Relaxed crystal structures

NaCdAs7O18 (R3m), relaxed in r2SCAN+rVV10:
{"group": "R3m", "cell": {"a": 8.372, "c": 14.671}, "sites": [["As", "3a", 0, 0, 0.028], ["Na", "3a", 0, 0, 0.3323], ["Cd", "3a", 0, 0, 0.6617], ["As", "18c", 0.3402, 0.0058, 0.1671], ["O", "9b", 0.1163, 0.8837, 0.0939], ["O", "9b", 0.8733, 0.1267, 0.9057], ["O", "9b", 0.1274, 0.8726, 0.4292], ["O", "9b", 0.8741, 0.1259, 0.2336], ["O", "9b", 0.1223, 0.8777, 0.762], ["O", "9b", 0.8736, 0.1264, 0.5638]]}

NaHgAs7O18 (R3m), relaxed in r2SCAN+rVV10:
{"group": "R3m", "cell": {"a": 8.395, "c": 14.988}, "sites": [["Na", "3a", 0, 0, 0.0002], ["Hg", "3a", 0, 0, 0.329], ["As", "3a", 0, 0, 0.6326], ["As", "18c", 0.0002, 0.3275, 0.8293], ["O", "9b", 0.1261, 0.8739, 0.4276], ["O", "9b", 0.1265, 0.8735, 0.1039], ["O", "9b", 0.1282, 0.8718, 0.7602], ["O", "9b", 0.2044, 0.7956, 0.9019], ["O", "9b", 0.209, 0.791, 0.564], ["O", "9b", 0.2197, 0.7803, 0.2351]]}

K2HgAs6O15 (P3), relaxed in r2SCAN+rVV10:
{"group": "P3", "cell": {"a": 4.917, "c": 14.974}, "sites": [["Hg", "1a", 0, 0, 0.0004], ["K", "1a", 0, 0, 0.3347], ["K", "1a", 0, 0, 0.666], ["As", "1b", "1/3", "2/3", 0.1667], ["As", "1c", "2/3", "1/3", 0.167], ["As", "1b", "1/3", "2/3", 0.8341], ["As", "1c", "2/3", "1/3", 0.8343], ["As", "1b", "1/3", "2/3", 0.4414], ["As", "1c", "2/3", "1/3", 0.5583], ["O", "3d", 0.3774, 0.0001, 0.0985], ["O", "3d", 0.6031, -0.0001, 0.2369], ["O", "3d", 0.3622, -0.0001, 0.5], ["O", "3d", 0.3965, 0.0001, 0.7643], ["O", "3d", 0.6223, -0.0001, 0.9026]]}

SbAs7O20 (P1), relaxed in r2SCAN+rVV10:
{"group": "P1", "cell": {"a": 4.704, "b": 8.46, "c": 8.813, "alpha": 89.09, "beta": 90.64, "gamma": 89.4}, "sites": [["Sb", "1a", 0.1224, 0.6553, 0.9014], ["As", "1a", 0.378, 0.345, 0.4018], ["As", "1a", 0.8909, 0.1541, 0.5972], ["As", "1a", 0.6235, 0.8536, 0.1041], ["As", "1a", 0.1126, 0.033, 0.2862], ["As", "1a", 0.4103, 0.9778, 0.7848], ["As", "1a", 0.8814, 0.5314, 0.2219], ["As", "1a", 0.6155, 0.4638, 0.7107], ["O", "1a", 0.0496, 0.0046, 0.4746], ["O", "1a", 0.445, 1.0003, 0.9765], ["O", "1a", 0.9477, 0.4967, 0.0365], ["O", "1a", 0.538, 0.4934, 0.5243], ["O", "1a", 0.079, 0.3199, 0.5253], ["O", "1a", 0.4349, 0.6859, 0.0429], ["O", "1a", 0.9016, 0.8331, 0.9714], ["O", "1a", 0.583, 0.1799, 0.4736], ["O", "1a", 0.1839, 0.1251, 0.7389], ["O", "1a", 0.3475, 0.8881, 0.2502], ["O", "1a", 0.8373, 0.6137, 0.7408], ["O", "1a", 0.6513, 0.3855, 0.2579], ["O", "1a", 0.1868, 0.5195, 0.3237], ["O", "1a", 0.3305, 0.4699, 0.823], ["O", "1a", 0.8084, 0.0261, 0.183], ["O", "1a", 0.7174, 0.9835, 0.6866], ["O", "1a", 0.2228, 0.2208, 0.2519], ["O", "1a", 0.2933, 0.7945, 0.7446], ["O", "1a", 0.7934, 0.7242, 0.253], ["O", "1a", 0.7418, 0.279, 0.7477]]}
